Relaxed structures: Pmc21 AlInN2(010) [wurtzite (10-10)] on I4/mmm Bi2O2Se(112)

2 cells of AlInN2(010) on 1 of Bi2O2Se(112), with [001] along [1-10]; the film is strained by +2.3% and +1.9% in the plane and −1.4% along its normal. The learned potential PET-MAD placed the film on the substrate, for up to three pairs of terminations. DFT then relaxed up to 6 Å on each side of the interface, with the rest of the substrate held and the rest of the film rigid, and the same atoms of each slab alone.

The interface (16 Al, 18 Bi, 16 In, 32 N, 18 O and 9 Se atoms), relaxed in r2SCAN+rVV10:
109
Lattice="5.4935 0 0 0 6.7008 0 0 0 57.6" pbc="T T F"
Bi 2.745 0.804 7.242
Se 5.486 2.231 7.602
O 1.435 5.794 7.58
O 4.054 5.794 7.579
Bi 2.744 4.15 8.214
Bi 5.492 6.309 9.165
Se 2.746 1.183 9.967
O 1.396 4.517 9.984
O 4.093 4.517 9.982
Bi 0.001 2.854 10.668
Bi 2.747 5.119 11.763
Se 0 0.055 12.499
O 1.373 3.405 12.499
O 4.12 3.405 12.499
Bi 2.747 1.692 13.235
Bi 0 3.993 14.269
O 1.373 2.279 15.005
O 4.12 2.279 15.005
Se 2.747 5.63 15.005
Bi 0 0.566 15.74
Bi 2.747 2.867 16.774
O 1.373 1.153 17.51
O 4.12 1.153 17.51
Se 0 4.504 17.51
Bi 2.747 6.141 18.246
Bi 0 1.741 19.28
O 1.373 0.027 20.015
O 4.12 0.027 20.015
Se 2.747 3.378 20.015
Bi 0 5.015 20.751
Bi 2.747 0.615 21.785
Se 0 2.252 22.521
O 1.373 5.602 22.521
O 4.12 5.602 22.521
Bi 2.74 3.893 23.326
Bi 5.49 6.128 24.251
Se 2.76 1.123 24.796
O 1.347 4.442 25.067
O 4.141 4.442 25.064
Bi 5.484 2.804 25.608
Bi 2.751 4.713 27.317
O 1.38 3.078 27.609
O 4.136 3.06 27.56
Se 0.014 6.519 27.645
Bi 2.717 1.373 27.696
In 5.218 1.491 29.843
N 2.994 4.88 29.785
In 5.184 4.895 29.792
N 3.024 1.511 29.957
Al 2.468 3.224 30.654
Al 2.471 6.513 30.718
N 0.547 3.209 30.797
N 0.58 6.527 30.915
N 3.293 3.211 32.378
N 3.314 6.529 32.42
Al 5.198 3.203 32.528
Al 5.213 6.538 32.572
N 0.248 1.535 33.365
In 2.463 1.525 33.429
N 0.252 4.856 33.376
In 2.455 4.865 33.454
In 5.2 1.522 35.465
In 5.2 4.872 35.465
N 2.988 1.515 35.552
N 2.988 4.865 35.552
Al 2.448 3.193 36.384
Al 2.448 6.544 36.384
N 0.54 3.202 36.519
N 0.54 6.553 36.519
N 3.288 3.201 38.075
N 3.288 6.551 38.075
Al 5.195 3.193 38.212
Al 5.195 6.544 38.212
N 0.241 1.516 39.044
N 0.241 4.866 39.044
In 2.454 1.52 39.131
In 2.454 4.87 39.131
In 5.2 1.522 41.149
In 5.2 4.872 41.149
N 2.988 1.515 41.236
N 2.988 4.865 41.236
Al 2.448 3.193 42.067
Al 2.448 6.544 42.067
N 0.54 3.202 42.203
N 0.54 6.553 42.203
N 3.288 3.201 43.759
N 3.288 6.551 43.759
Al 5.195 3.193 43.896
Al 5.195 6.544 43.896
N 0.241 1.516 44.727
N 0.241 4.866 44.727
In 2.454 1.52 44.815
In 2.454 4.87 44.815
In 5.221 1.518 46.838
In 5.221 4.868 46.838
N 3.003 1.519 46.909
N 3.003 4.87 46.909
Al 2.449 3.194 47.686
Al 2.449 6.545 47.686
N 0.551 3.194 47.882
N 0.551 6.544 47.882
N 3.282 3.194 49.432
N 3.282 6.544 49.432
Al 5.193 3.193 49.648
Al 5.193 6.543 49.648
In 2.249 1.519 50.218
In 2.249 4.869 50.218
N 0.204 1.517 50.378
N 0.204 4.867 50.378

The strained slab of Pmc21 AlInN2(010) [wurtzite (10-10)] alone (16 Al, 16 In and 32 N atoms), relaxed in r2SCAN+rVV10:
64
Lattice="5.4935 0 0 0 6.7008 0 0 0 33.6" pbc="T T F"
N 2.971 1.522 6.565
N 2.971 4.873 6.565
In 5.024 1.523 6.697
In 5.024 4.873 6.697
Al 2.469 3.198 7.281
Al 2.469 6.548 7.281
N 0.554 3.198 7.501
N 0.554 6.548 7.501
N 3.314 3.197 9.058
N 3.314 6.548 9.058
Al 5.211 3.198 9.241
Al 5.211 6.548 9.241
N 0.272 1.523 10.026
N 0.272 4.873 10.026
In 2.488 1.522 10.09
In 2.488 4.872 10.09
In 5.216 1.525 12.125
In 5.216 4.875 12.125
N 3.004 1.518 12.212
N 3.004 4.869 12.212
Al 2.464 3.197 13.043
Al 2.464 6.547 13.043
N 0.556 3.206 13.179
N 0.556 6.556 13.179
N 3.304 3.204 14.735
N 3.304 6.554 14.735
Al 5.211 3.197 14.872
Al 5.211 6.547 14.872
N 0.257 1.519 15.703
N 0.257 4.869 15.703
In 2.47 1.523 15.791
In 2.47 4.873 15.791
In 5.216 1.525 17.809
In 5.216 4.875 17.809
N 3.004 1.518 17.895
N 3.004 4.869 17.895
Al 2.464 3.197 18.727
Al 2.464 6.547 18.727
N 0.556 3.206 18.863
N 0.556 6.556 18.863
N 3.304 3.204 20.419
N 3.304 6.554 20.419
Al 5.211 3.197 20.556
Al 5.211 6.547 20.556
N 0.257 1.519 21.387
N 0.257 4.869 21.387
In 2.47 1.523 21.475
In 2.47 4.873 21.475
In 5.237 1.521 23.498
In 5.237 4.871 23.498
N 3.019 1.522 23.569
N 3.019 4.873 23.569
Al 2.466 3.197 24.346
Al 2.466 6.548 24.346
N 0.567 3.197 24.541
N 0.567 6.547 24.541
N 3.298 3.197 26.092
N 3.298 6.547 26.092
Al 5.209 3.196 26.308
Al 5.209 6.546 26.308
In 2.265 1.522 26.878
In 2.265 4.872 26.878
N 0.22 1.52 27.037
N 0.22 4.87 27.037
